Relaxed crystal structures

Mg4ScO4N (I4/m), relaxed in r2SCAN:
{"group": "I4/m", "cell": {"a": 6.788, "c": 4.296}, "sites": [["Sc", "2a", 0, 0, 0], ["N", "2b", 0, 0, 0.5], ["O", "8h", 0.3028, 0.0958, 0], ["Mg", "8h", 0.2021, 0.4046, 0]]}

Mg3NbO4N (P1), relaxed in r2SCAN:
{"group": "P1", "cell": {"a": 5.336, "b": 5.263, "c": 4.089, "alpha": 67.35, "beta": 67.54, "gamma": 84.13}, "sites": [["Nb", "1a", 0.01, 0.02, 0.015], ["N", "1a", -0.0152, -0.0354, 0.519], ["O", "1a", 0.1848, 0.3758, 0.725], ["O", "1a", 0.7397, 0.6164, 0.3221], ["O", "1a", 0.6418, 0.1873, 0.0837], ["O", "1a", 0.3713, 0.8401, 0.8933], ["Mg", "1a", 0.7735, 0.5891, 0.821], ["Mg", "1a", 0.5904, 0.214, 0.5995], ["Mg", "1a", 0.372, 0.772, 0.4314]]}

MgMoO4 (P-421m), relaxed in r2SCAN:
{"group": "P-42_1m", "cell": {"a": 4.619, "c": 6.146}, "sites": [["Mo", "2c", 0, 0.5, 0.1577], ["Mg", "2c", 0, 0.5, 0.6429], ["O", "4e", 0.2854, 0.7854, 0.1049], ["O", "4e", 0.3043, 0.8043, 0.6391]]}

MgMoO4 (P-421m), relaxed in BEEF-vdW:
{"group": "P-42_1m", "cell": {"a": 4.679, "c": 6.254}, "sites": [["Mg", "2c", 0, 0.5, 0.146], ["Mo", "2c", 0, 0.5, 0.6608], ["O", "4e", 0.1953, 0.6953, 0.8606], ["O", "4e", 0.2179, 0.7179, 0.3948]]}

MgTa2O3N2 (C2/m), relaxed in r2SCAN:
{"group": "I2/m", "cell": {"a": 7.1, "b": 4.056, "c": 6.634, "beta": 88.55}, "sites": [["Mg", "2a", 0, 0, 0], ["O", "2b", 0, 0.5, 0], ["Ta", "4i", 0.2938, 0.5, 0.078], ["N", "4i", 0.2619, 0, 0.1105], ["O", "4i", 0.9363, 0, 0.3258]]}

MgTa2O3N2 (C2/m), relaxed in r2SCAN:
{"group": "C2/m", "cell": {"a": 9.596, "b": 4.056, "c": 6.636, "beta": 132.29}, "sites": [["Mg", "2a", 0, 0, 0], ["Ta", "4i", 0.2062, 0, 0.6281], ["O", "2b", 0, 0.5, 0], ["O", "4i", 0.0637, 0, 0.7378], ["N", "4i", 0.2618, 0, 0.3723]]}

MgCd2MoO6 (R3), relaxed in r2SCAN:
{"group": "R3", "cell": {"a": 5.416, "c": 13.685}, "sites": [["Cd", "3a", 0, 0, 0.28], ["Cd", "3a", 0, 0, 0.7971], ["Mo", "3a", 0, 0, 0.0254], ["Mg", "3a", 0, 0, 0.5256], ["O", "9b", 0.4125, 0.024, 0.2686], ["O", "9b", 0.5892, 0.988, 0.7644]]}

MgCd2MoO6 (R3), relaxed in r2SCAN:
{"group": "R3", "cell": {"a": 5.338, "c": 14.729}, "sites": [["Cd", "3a", 0, 0, 0.365], ["Cd", "3a", 0, 0, 0.6359], ["Mo", "3a", 0, 0, 0.1551], ["Mg", "3a", 0, 0, 0.8535], ["O", "9b", 0.2963, 0.0222, 0.2427], ["O", "9b", 0.6605, 0.945, 0.7603]]}

MgCd2MoO6 (C2/m), relaxed in r2SCAN:
{"group": "C2/m", "cell": {"a": 9.381, "b": 5.546, "c": 5.352, "beta": 124.67}, "sites": [["Mg", "2a", 0, 0, 0], ["Cd", "4i", 0.2461, 0, 0.7233], ["Mo", "2d", 0, 0.5, 0.5], ["O", "4i", 0.2645, 0, 0.1448], ["O", "8j", 0.0619, 0.2569, 0.3226]]}

MgCd2MoO6 (R3), relaxed in r2SCAN:
{"group": "R3", "cell": {"a": 5.507, "c": 13.971}, "sites": [["Mo", "3a", 0, 0, 0.157], ["Mg", "3a", 0, 0, 0.3654], ["Cd", "3a", 0, 0, 0.6551], ["Cd", "3a", 0, 0, 0.8994], ["O", "9b", 0.2584, -0.0145, 0.2591], ["O", "9b", 0.629, 0.9639, 0.7638]]}

Mg2CdMoO6 (R3), relaxed in BEEF-vdW:
{"group": "R3", "cell": {"a": 5.304, "c": 14.324}, "sites": [["Mo", "3a", 0, 0, 0.157], ["Cd", "3a", 0, 0, 0.3716], ["Mg", "3a", 0, 0, 0.6446], ["Mg", "3a", 0, 0, 0.857], ["O", "9b", 0.2892, -0.0164, 0.241], ["O", "9b", 0.6666, 0.9303, 0.7529]]}

Mg3MoO6 (R3), relaxed in BEEF-vdW:
{"group": "R3", "cell": {"a": 5.196, "c": 14.013}, "sites": [["Mo", "3a", 0, 0, 0.157], ["Mg", "3a", 0, 0, 0.3602], ["Mg", "3a", 0, 0, 0.6478], ["Mg", "3a", 0, 0, 0.8672], ["O", "9b", 0.2876, 0.9932, 0.2527], ["O", "9b", 0.6643, 0.9651, 0.7594]]}

Mg2CdMoO6 (R3), relaxed in r2SCAN:
{"group": "R3", "cell": {"a": 5.233, "c": 14.079}, "sites": [["Mo", "3a", 0, 0, 0.157], ["Cd", "3a", 0, 0, 0.3727], ["Mg", "3a", 0, 0, 0.6455], ["Mg", "3a", 0, 0, 0.857], ["O", "9b", 0.2894, 0.9836, 0.2416], ["O", "9b", 0.6686, 0.9313, 0.7524]]}
